Relaxed crystal structures

MnSI (Pmmn), relaxed in r2SCAN+rVV10:
{"group": "Pmmn", "origin": 2, "cell": {"a": 3.713, "b": 4.851, "c": 8.741}, "sites": [["Mn", "2a", 0.25, 0.25, 0.1111], ["S", "2b", 0.25, 0.75, 0.0703], ["I", "2b", 0.25, 0.75, 0.6572]]}

CrSI (Pmmn), relaxed in r2SCAN+rVV10:
{"group": "Pmmn", "origin": 2, "cell": {"a": 3.689, "b": 4.715, "c": 8.834}, "sites": [["Cr", "2a", 0.25, 0.25, 0.1127], ["S", "2b", 0.25, 0.75, 0.0638], ["I", "2b", 0.25, 0.75, 0.6632]]}

MnSeI (Pmmn), relaxed in r2SCAN+rVV10:
{"group": "Pmmn", "origin": 2, "cell": {"a": 3.781, "b": 5.168, "c": 8.576}, "sites": [["Mn", "2a", 0.25, 0.25, 0.1208], ["Se", "2b", 0.25, 0.75, 0.0806], ["I", "2b", 0.25, 0.75, 0.6475]]}

MnSeI (Pmmn), relaxed in r2SCAN:
{"group": "Pmmn", "origin": 2, "cell": {"a": 3.799, "b": 5.173, "c": 9.097}, "sites": [["Mn", "2a", 0.25, 0.25, 0.118], ["Se", "2b", 0.25, 0.75, 0.0722], ["I", "2b", 0.25, 0.75, 0.6627]]}

MnGeI (P-3m1), relaxed in r2SCAN+rVV10:
{"group": "P-3m1", "cell": {"a": 3.904, "c": 11.448}, "sites": [["Mn", "2c", 0, 0, 0.1955], ["Ge", "2d", "1/3", "2/3", 0.0533], ["I", "2d", "1/3", "2/3", 0.6547]]}

MnGaI (P-3m1), relaxed in r2SCAN+rVV10:
{"group": "P-3m1", "cell": {"a": 3.968, "c": 10.924}, "sites": [["Mn", "2c", 0, 0, 0.1833], ["Ga", "2d", "1/3", "2/3", 0.0451], ["I", "2d", "1/3", "2/3", 0.661]]}

MnPdI (R3m), relaxed in r2SCAN+rVV10:
{"group": "R3m", "cell": {"a": 3.8, "c": 15.721}, "sites": [["Mn", "3a", 0, 0, 0], ["Pd", "3a", 0, 0, 0.2456], ["I", "3a", 0, 0, 0.7851]]}

NiMnI (P4/nmm), relaxed in r2SCAN+rVV10:
{"group": "P4/nmm", "origin": 2, "cell": {"a": 3.575, "c": 9.839}, "sites": [["Ni", "2a", 0.75, 0.25, 0], ["Mn", "2c", 0.25, 0.25, 0.1794], ["I", "2c", 0.25, 0.25, 0.6674]]}

NiMnI (P-3m1), relaxed in r2SCAN+rVV10:
{"group": "P-3m1", "cell": {"a": 3.921, "c": 9.8}, "sites": [["Mn", "2c", 0, 0, 0.147], ["Ni", "2d", "1/3", "2/3", -0.0037], ["I", "2d", "1/3", "2/3", 0.6775]]}

BeMnI (P-3m1), relaxed in r2SCAN+rVV10:
{"group": "P-3m1", "cell": {"a": 3.789, "c": 9.769}, "sites": [["Mn", "2c", 0, 0, 0.1398], ["Be", "2d", "1/3", "2/3", -0.0022], ["I", "2d", "1/3", "2/3", 0.68]]}

FeVI (P-3m1), relaxed in r2SCAN+rVV10:
{"group": "P-3m1", "cell": {"a": 4.005, "c": 9.493}, "sites": [["V", "2c", 0, 0, 0.1342], ["Fe", "2d", "1/3", "2/3", -0.0337], ["I", "2d", "1/3", "2/3", 0.6807]]}

MnSeI (C2/m), relaxed in r2SCAN+rVV10:
{"group": "C2/m", "cell": {"a": 13.702, "b": 3.911, "c": 6.593, "beta": 112.69}, "sites": [["Mn", "4i", 0.2432, 0, 0.7697], ["Se", "4i", 0.3578, 0, 0.162], ["I", "4i", 0.1172, 0, 0.3255]]}
